Relaxed surfaces of WCa3Rb4O8 (P63/mmc)

Miller indices refer to the conventional cell with roughly a = 6.8 Å, c = 12.8 Å. A slab's termination, or an adsorbate's site, needn't be the most stable one. Unless it was free, the lattice is the bulk crystal's, which may come from another functional.

A (0001) slab (6 Ca, 16 O, 8 Rb and 2 W atoms), relaxed in r2SCAN+rVV10 with the first 12 atoms held:
32
Lattice="6.8195 0 0 -3.4098 5.9059 0 0 0 28.5793" pbc="T T F"
O 1.407 0.813 12.211
O 5.412 0.813 12.211
O 3.41 4.281 12.211
O 0 3.937 12.256
Rb 0 1.99 14.29
Rb 3.41 1.969 14.29
Rb -1.686 4.911 14.29
Rb 1.686 4.911 14.29
O 0 3.937 16.323
O 1.407 0.813 16.369
O 5.412 0.813 16.369
O 3.41 4.281 16.369
Rb 1.716 0.968 8.18
Rb 5.103 0.968 8.18
O 3.41 1.894 9.899
O 0 1.622 10.011
O -2.013 5.129 10.05
O 2.013 5.129 10.05
Ca -1.693 2.99 11.031
Ca 1.693 2.99 11.031
Ca 0 5.88 11.147
W 3.41 5.889 11.141
Ca 1.718 2.935 17.383
Ca 5.101 2.935 17.383
W 0 0.018 17.489
Ca 3.41 0.042 17.516
O 0 1.616 18.518
O 3.41 2.045 18.578
O -2.006 5.062 18.556
O 2.006 5.062 18.556
Rb 0 3.854 20.063
Rb 3.41 3.803 20.382

A (11-22) slab (24 Ca, 64 O, 32 Rb and 8 W atoms), relaxed in r2SCAN+rVV10:
128
Lattice="11.8118 0 0 0 14.3969 0 0 0 29.3574" pbc="T T F"
O 5.418 14.254 7.952
Rb 6.866 1.967 8.372
Rb 5.016 9.274 8.425
O 4.419 11.857 8.39
O 7.974 6.368 8.706
Rb 8.765 8.85 8.697
Ca 5.866 5.694 8.957
W 5.798 12.885 9.061
O 4.01 6.699 9.169
O 6.838 11.271 9.31
O 7.533 13.789 9.412
Rb 3.72 1.463 9.721
Rb 1.839 8.32 9.761
O 5.154 3.692 9.893
O 0.756 10.892 9.949
Rb 9.789 1.004 10.119
Ca 2.865 11.715 10.13
Ca 2.933 4.963 10.287
Ca 8.546 4.972 10.313
Ca 8.806 12.062 10.339
O 4.933 13.207 10.653
O 1.921 2.989 10.994
O 7.534 2.995 11.043
O 10.922 12.872 11.003
O 6.574 5.556 11.135
O 1.187 6.023 11.148
O 3.929 10.134 11.076
O 10.131 10.292 11.081
Rb 10.8 7.648 11.485
Rb 0.959 0.484 11.552
Rb 4.886 7.634 11.643
W 11.762 11.216 11.584
W 5.831 3.89 11.72
Rb 6.878 0.428 11.824
Ca 0.143 4.157 11.791
Ca 5.9 11.048 11.778
O 9.85 4.969 12.034
O 1.651 12.208 12.091
O 4.255 4.843 12.232
O 7.809 12.157 12.24
O 5 2.257 12.35
O 0.769 9.61 12.371
O 10.994 2.043 12.88
O 6.697 9.29 12.987
Ca 8.878 3.128 13.12
Rb 7.881 6.85 13.133
Ca 2.895 10.372 13.147
Rb 3.865 14.018 13.136
Ca 2.913 3.147 13.159
Ca 8.859 10.337 13.171
Rb 9.79 13.947 13.248
Rb 2.027 6.99 13.34
O 6.713 4.127 13.412
O 10.955 11.471 13.43
O 5.06 11.181 13.948
O 0.815 3.957 13.98
O 1.602 1.364 14.098
O 7.882 1.378 14.172
O 9.826 8.549 14.155
O 4.278 8.601 14.221
W 11.788 2.336 14.641
Rb 10.847 6.014 14.618
Ca 11.781 9.611 14.604
Rb 0.956 13.14 14.638
Rb 4.941 5.89 14.739
W 5.882 9.569 14.717
Rb 6.862 13.162 14.72
Ca 5.875 2.293 14.753
O 10.184 3.303 15.137
O 3.92 3.355 15.203
O 1.976 10.526 15.185
O 7.508 10.54 15.259
O 10.966 0.724 15.41
O 6.72 7.948 15.377
O 5.049 0.434 15.928
O 0.807 7.778 15.945
Rb 7.933 4.914 16.017
Rb 3.884 12.355 16.11
Ca 8.801 1.533 16.21
Ca 2.954 1.567 16.187
Rb 1.975 5.054 16.224
Ca 2.972 8.777 16.237
Ca 8.819 8.757 16.198
Rb 9.77 12.283 16.221
O 0.791 2.615 16.371
O 5.088 9.861 16.477
O 6.675 2.295 16.987
O 10.906 9.648 17.007
O 10.161 7.061 17.126
O 1.903 14.145 17.118
O 3.944 6.936 17.323
O 7.557 14.094 17.267
Rb 0.972 11.477 17.533
Ca 11.806 0.856 17.58
Ca 6.049 7.748 17.567
W 11.737 8.015 17.637
Rb 10.792 4.271 17.714
W 5.856 0.688 17.774
Rb 6.864 11.42 17.805
Rb 4.894 4.256 17.872
O 7.093 5.882 18.21
O 0.668 6.349 18.222
O 4.225 1.613 18.277
O 9.835 1.77 18.281
O 1.628 8.909 18.314
O 7.827 8.915 18.364
O 5.016 13.429 18.354
O 10.839 13.094 18.704
Ca 2.64 6.932 19.044
Ca 2.9 14.239 19.018
Ca 8.838 6.942 19.07
Ca 8.771 0.189 19.227
Rb 3.883 10.9 19.238
O 6.661 1.013 19.409
O 11.06 8.212 19.465
Rb 7.745 3.584 19.596
Rb 9.626 10.441 19.637
O 1.627 12.512 19.946
O 0.932 0.633 20.048
O 9.915 5.205 20.188
W 11.704 13.416 20.297
Ca 11.772 6.211 20.401
Rb 2.86 3.055 20.661
O 2.068 5.536 20.651
Rb 10.922 2.63 20.933
O 10.324 0.048 20.968
Rb 0.96 9.937 20.986
O 11.324 12.047 21.406

A (10-10) slab (12 Ca, 32 O, 16 Rb and 4 W atoms), relaxed in r2SCAN+rVV10:
64
Lattice="6.8195 0 0 0 12.6793 0 0 0 29.3369" pbc="T T F"
O 2.082 11.708 8.032
O 4.737 11.708 8.032
Ca 0 12.456 8.758
W 3.41 12.453 9.047
Rb 1.699 9.139 9.328
Rb 5.121 9.139 9.328
O 2.022 1.092 9.568
O 4.798 1.092 9.568
Rb 0 2.909 10.312
O 3.41 11.441 10.545
Rb 3.41 3.145 10.555
O 0 7.28 10.553
O 0 11.521 10.66
O 3.41 7.913 11.05
Ca 1.657 0.002 11.793
Ca 5.162 0.002 11.793
Ca 1.74 6.588 11.783
Ca 5.079 6.588 11.783
O 3.41 5.176 12.534
Rb 0 9.523 12.523
O 3.41 1.138 12.657
Rb 3.41 9.7 12.851
O 0 1.115 12.951
O 0 5.367 13.083
Rb 1.69 3.237 13.585
Rb 5.13 3.237 13.585
O 1.4 7.514 13.931
O 5.419 7.514 13.931
O 1.406 11.633 13.858
O 5.413 11.633 13.858
Ca 3.41 6.402 14.643
W 0 0.05 14.669
Ca 3.41 0.063 14.694
W 0 6.389 14.668
O 1.4 1.175 15.406
O 5.419 1.175 15.406
O 1.406 5.294 15.479
O 5.413 5.294 15.479
Rb 1.69 9.576 15.752
Rb 5.13 9.576 15.752
O 0 11.706 16.253
O 0 7.455 16.386
Rb 3.41 3.36 16.485
O 3.41 7.478 16.68
Rb 0 3.184 16.814
O 3.41 11.516 16.803
Ca 1.657 6.341 17.544
Ca 5.162 6.341 17.544
Ca 1.74 0.248 17.554
Ca 5.079 0.248 17.554
O 3.41 1.573 18.287
O 0 5.181 18.676
O 0 0.94 18.783
O 3.41 5.101 18.792
Rb 3.41 9.484 18.782
Rb 0 9.248 19.025
O 2.022 7.431 19.769
O 4.798 7.431 19.769
Rb 1.699 2.799 20.009
Rb 5.121 2.799 20.009
W 3.41 6.113 20.29
Ca 0 6.116 20.579
O 2.082 5.369 21.305
O 4.737 5.369 21.305

A (10-12) slab (18 Ca, 48 O, 24 Rb and 6 W atoms), relaxed in r2SCAN+rVV10 with the first 40 atoms held:
96
Lattice="6.8195 0 0 0 17.3287 0 0 0 30.1306" pbc="T T F"
O 0 14.226 12.271
Rb 1.686 2.254 12.771
Rb 5.133 2.254 12.771
O 2.002 5.007 12.866
O 4.817 5.007 12.866
O 0 7.425 13.538
Rb 0 10.24 13.5
Rb 3.41 10.255 13.484
O 3.41 7.158 13.758
O 1.407 12.564 14.055
O 5.412 12.564 14.055
Ca 0 5.252 14.204
W 3.41 5.252 14.204
W 0 13.916 14.204
Ca 3.41 13.916 14.204
O 1.407 15.268 14.353
O 5.412 15.268 14.353
O 3.41 3.346 14.649
Rb 3.41 0.249 14.924
Rb 0 0.263 14.908
O 0 3.078 14.87
O 2.002 5.496 15.542
O 4.817 5.496 15.542
Rb 1.686 8.249 15.636
Rb 5.133 8.249 15.636
O 0 13.606 16.137
O 0 10.401 16.31
Ca 1.705 3.239 16.365
Ca 5.115 3.239 16.365
Ca 1.705 11.903 16.365
Ca 5.115 11.903 16.365
O 3.41 13.405 16.419
O 3.41 10.2 16.593
Rb 1.724 15.557 17.093
Rb 5.096 15.557 17.093
O 1.407 0.982 17.187
O 5.412 0.982 17.187
Rb 0 6.229 17.805
Rb 3.41 6.214 17.821
O 3.41 3.399 17.859
Rb 3.41 15.555 7.83
O 3.41 0.769 8.077
Rb 1.664 6.629 8.335
Rb 5.155 6.629 8.335
O 1.388 9.094 8.689
O 5.432 9.094 8.689
Rb 0 14.634 9.352
O 0 11.249 9.677
O 1.913 16.617 9.752
O 4.906 16.617 9.752
W 3.41 0.744 9.867
Ca 3.41 9.169 9.892
W 0 9.454 9.877
Ca 0 0.668 10.015
O 2.003 2.018 10.101
O 4.816 2.018 10.101
O 3.41 7.037 10.325
O 0 7.209 10.336
Rb 3.41 4.299 10.587
Rb 0 4.331 10.776
O 1.49 9.524 11.299
O 5.329 9.524 11.299
Rb 1.753 12.393 11.339
Rb 5.066 12.393 11.339
O 3.41 0.278 11.875
Ca 1.666 7.274 12.026
Ca 5.153 7.274 12.026
O 3.41 14.386 11.993
Ca 1.754 15.958 12.017
Ca 5.065 15.958 12.017
O 0 0.129 12.1
O 0 3.183 18.095
Ca 0 9.882 18.35
O 1.976 8.548 18.386
O 4.844 8.548 18.386
W 0 1.289 18.496
Ca 3.41 1.288 18.606
W 3.41 9.921 18.555
O 1.974 11.205 18.706
O 4.845 11.205 18.706
O 0 16.71 18.833
Rb 3.41 13.414 19.319
O 3.41 16.229 19.47
O 1.379 1.426 19.85
O 5.44 1.426 19.85
Rb 1.692 4.116 20.274
Rb 5.127 4.116 20.274
O 0 6.706 20.378
O 3.41 9.538 20.416
Ca 1.51 16.547 20.491
Ca 5.309 16.547 20.491
O 3.41 6.282 20.61
Ca 1.871 7.754 20.565
Ca 4.949 7.754 20.565
Rb 0 12.644 20.734
O 0 15.144 21.256

A (10-10) slab (18 Ca, 48 O, 24 Rb and 6 W atoms), relaxed in r2SCAN+rVV10 with the first 48 atoms held:
96
Lattice="6.8195 0 0 0 12.6793 0 0 0 35.2428" pbc="T T F"
Rb 1.724 3.17 13.673
Rb 5.096 3.17 13.673
O 1.407 7.43 13.856
O 5.412 7.43 13.856
O 1.407 11.588 13.856
O 5.412 11.588 13.856
W 0 0 14.668
Ca 3.41 0 14.668
W 0 6.34 14.668
Ca 3.41 6.34 14.668
O 1.407 1.091 15.481
O 5.412 1.091 15.481
O 1.407 5.249 15.481
O 5.412 5.249 15.481
Rb 1.724 9.509 15.664
Rb 5.096 9.509 15.664
O 0 7.43 16.294
O 0 11.588 16.294
Rb 3.41 3.17 16.637
O 3.41 7.476 16.637
O 3.41 11.543 16.637
Rb 0 3.17 16.659
Ca 1.705 0 17.621
Ca 5.115 0 17.621
Ca 1.705 6.34 17.621
Ca 5.115 6.34 17.621
O 0 1.136 18.606
O 0 5.203 18.606
Rb 0 9.509 18.606
Rb 3.41 9.509 18.584
O 3.41 1.091 18.949
O 3.41 5.249 18.949
Rb 1.686 3.17 19.579
Rb 5.133 3.17 19.579
O 2.002 7.43 19.762
O 4.817 7.43 19.762
O 2.002 11.588 19.762
O 4.817 11.588 19.762
Ca 0 0 20.574
W 3.41 0 20.574
Ca 0 6.34 20.574
W 3.41 6.34 20.574
O 2.002 1.091 21.387
O 4.817 1.091 21.387
O 2.002 5.249 21.387
O 4.817 5.249 21.387
Rb 1.686 9.509 21.57
Rb 5.133 9.509 21.57
O 2.081 11.635 8.045
O 4.738 11.635 8.045
Ca 0 12.404 8.768
W 3.41 12.383 9.055
Rb 1.699 9.027 9.296
Rb 5.12 9.027 9.296
O 2.021 1.024 9.573
O 4.798 1.024 9.573
Rb 0 2.897 10.378
Rb 3.41 3.094 10.53
O 0 7.179 10.525
O 3.41 11.38 10.561
O 0 11.494 10.685
O 3.41 7.794 10.995
Ca 1.738 6.47 11.767
Ca 5.082 6.47 11.767
Ca 1.662 12.636 11.791
Ca 5.157 12.636 11.791
O 3.41 5.064 12.528
Rb 0 9.443 12.486
O 3.41 1.109 12.637
Rb 3.41 9.586 12.78
O 0 1.075 13.019
O 0 5.257 13.09
O 3.41 7.415 22.224
O 3.41 11.596 22.152
Rb 0 3.246 22.463
O 0 7.448 22.606
O 0 11.403 22.715
Rb 3.41 3.103 22.757
Ca 1.672 0.131 23.476
Ca 5.147 0.131 23.476
Ca 1.747 6.296 23.451
Ca 5.072 6.296 23.451
O 0 1.454 24.248
O 3.41 5.154 24.557
O 3.41 0.84 24.718
O 0 5.041 24.682
Rb 0 9.434 24.713
Rb 3.41 9.236 24.864
O 1.388 7.364 25.67
O 5.431 7.364 25.67
Rb 1.711 2.688 25.947
Rb 5.109 2.688 25.947
W 0 6.044 26.188
Ca 3.41 6.065 26.475
O 1.328 5.295 27.198
O 5.491 5.295 27.198

A (11-22) slab (36 Ca, 96 O, 48 Rb and 12 W atoms), relaxed in r2SCAN+rVV10 with the first 72 atoms held:
192
Lattice="11.8118 0 0 0 14.3969 0 0 0 35.3634" pbc="T T F"
W 0 2.353 14.679
Ca 5.906 2.353 14.679
Rb 4.911 5.943 14.695
Rb 10.817 5.961 14.662
Ca 0 9.551 14.679
W 5.906 9.551 14.679
Rb 0.995 13.142 14.695
Rb 6.901 13.16 14.662
O 10.187 3.314 15.195
O 3.937 3.354 15.217
O 7.531 10.512 15.195
O 1.969 10.552 15.217
O 10.999 0.726 15.401
O 6.718 7.924 15.401
O 5.093 0.444 15.926
O 0.813 7.642 15.926
Ca 2.953 1.545 16.18
Ca 8.859 1.545 16.18
Rb 1.99 5.145 16.18
Rb 7.875 5.145 16.18
Ca 2.953 8.744 16.18
Ca 8.859 8.744 16.18
Rb 3.916 12.343 16.18
Rb 9.843 12.343 16.18
O 0.813 2.647 16.435
O 5.093 9.845 16.435
O 6.718 2.365 16.959
O 10.999 9.564 16.959
O 3.937 6.936 17.143
O 1.969 14.134 17.143
O 10.187 6.976 17.165
O 7.531 14.174 17.165
Ca 0 0.738 17.682
W 5.906 0.738 17.682
Rb 4.911 4.346 17.665
Rb 10.817 4.328 17.698
W 0 7.936 17.682
Ca 5.906 7.936 17.682
Rb 0.995 11.544 17.665
Rb 6.901 11.527 17.698
O 4.281 1.699 18.198
O 9.843 1.738 18.22
O 1.625 8.897 18.198
O 7.875 8.937 18.22
O 0.813 6.309 18.404
O 5.093 13.507 18.404
O 6.718 6.027 18.928
O 10.999 13.226 18.928
Rb 1.969 3.529 19.183
Rb 7.896 3.529 19.183
Ca 2.953 7.129 19.183
Ca 8.859 7.129 19.183
Rb 3.937 10.728 19.183
Rb 9.821 10.728 19.183
Ca 2.953 14.327 19.183
Ca 8.859 14.327 19.183
O 6.718 1.032 19.438
O 10.999 8.23 19.438
O 0.813 0.75 19.962
O 5.093 7.948 19.962
O 9.843 5.32 20.146
O 7.875 12.519 20.146
O 4.281 5.36 20.168
O 1.625 12.559 20.168
Rb 4.911 2.713 20.701
Rb 10.817 2.731 20.668
Ca 0 6.321 20.685
W 5.906 6.321 20.685
Rb 0.995 9.911 20.701
Rb 6.901 9.929 20.668
W 0 13.52 20.685
Ca 5.906 13.52 20.685
O 5.435 14.266 7.966
Rb 6.891 1.971 8.368
Rb 5.02 9.282 8.417
O 4.437 11.867 8.39
O 7.989 6.352 8.685
Rb 8.777 8.836 8.711
Ca 5.882 5.69 8.94
O 4.022 6.689 9.147
W 5.82 12.887 9.062
O 6.852 11.267 9.313
O 7.566 13.78 9.393
Rb 3.742 1.455 9.744
Rb 1.849 8.324 9.754
O 5.176 3.69 9.896
O 0.78 10.893 9.973
Rb 9.836 0.961 10.073
Ca 2.879 11.726 10.14
Ca 2.944 4.956 10.277
Ca 8.573 4.973 10.301
Ca 8.835 12.05 10.338
O 4.965 13.209 10.659
O 1.942 2.982 11.013
O 7.552 3.012 11.049
O 10.944 12.873 11.013
O 6.595 5.567 11.121
O 1.201 6.013 11.123
O 3.941 10.146 11.077
O 10.16 10.29 11.093
Rb 10.821 7.649 11.507
Rb 0.972 0.489 11.604
Rb 4.888 7.639 11.613
W 11.788 11.212 11.613
W 5.858 3.908 11.712
Rb 6.909 0.442 11.797
Ca 0.162 4.157 11.804
Ca 5.923 11.042 11.766
O 9.871 4.967 12.025
O 1.674 12.219 12.111
O 4.275 4.848 12.217
O 7.835 12.151 12.232
O 5.037 2.274 12.37
O 0.795 9.613 12.39
O 11.019 2.075 12.922
O 6.713 9.263 12.952
Ca 8.903 3.144 13.129
Rb 7.898 6.845 13.116
Ca 2.931 3.162 13.173
Ca 8.894 10.321 13.165
Ca 2.91 10.391 13.166
Rb 3.894 13.994 13.15
Rb 9.826 13.962 13.229
Rb 2.007 7.018 13.308
O 6.743 4.169 13.424
O 10.977 11.467 13.452
O 5.087 11.186 13.939
O 0.828 3.972 14.003
O 1.621 1.389 14.136
O 7.895 1.384 14.136
O 9.856 8.515 14.124
O 4.29 8.614 14.161
O 10.196 0.06 21.202
O 3.951 0.159 21.24
O 1.989 7.29 21.227
O 7.527 7.286 21.227
O 6.734 4.702 21.36
O 10.993 11.885 21.424
O 0.837 4.505 21.94
O 5.071 11.604 21.911
Rb 7.913 1.656 22.056
Rb 3.92 9.109 22.134
Rb 1.992 1.829 22.247
Ca 2.997 5.53 22.234
Ca 8.837 5.512 22.19
Rb 9.8 9.077 22.213
Ca 8.816 12.68 22.198
Ca 2.988 12.75 22.198
O 5.113 6.599 22.442
O 0.807 13.808 22.411
O 10.942 6.4 22.994
O 6.701 13.458 22.973
O 10.181 3.826 23.146
O 1.929 10.92 23.132
O 3.965 3.707 23.338
O 7.58 10.852 23.252
Ca 6.068 4.517 23.56
Rb 1.003 8.232 23.567
Ca 0.017 12.029 23.598
W 11.764 4.766 23.651
Rb 10.794 1.035 23.751
Rb 6.878 8.186 23.76
W 5.882 11.859 23.75
Rb 4.915 1.025 23.857
O 7.107 2.661 24.241
O 0.689 3.107 24.243
O 1.646 5.662 24.314
O 4.254 12.781 24.271
O 9.846 12.925 24.286
O 7.848 5.692 24.35
O 5.038 10.198 24.35
O 10.871 9.862 24.704
Ca 2.929 11.021 25.025
Ca 2.667 3.702 25.062
Ca 8.85 3.718 25.087
Ca 8.785 11.345 25.223
Rb 3.93 7.713 25.291
O 6.686 12.178 25.39
O 11.082 4.984 25.467
Rb 7.755 0.35 25.609
Rb 9.648 7.219 25.619
O 1.66 9.291 25.97
O 0.947 11.804 26.051
O 9.927 1.985 26.217
W 11.726 10.184 26.301
Ca 11.787 2.984 26.424
O 2.083 2.322 26.678
Rb 2.871 14.235 26.652
Rb 10.926 13.789 26.946
Rb 0.985 6.703 26.995
O 10.343 11.204 26.974
O 11.34 8.805 27.397
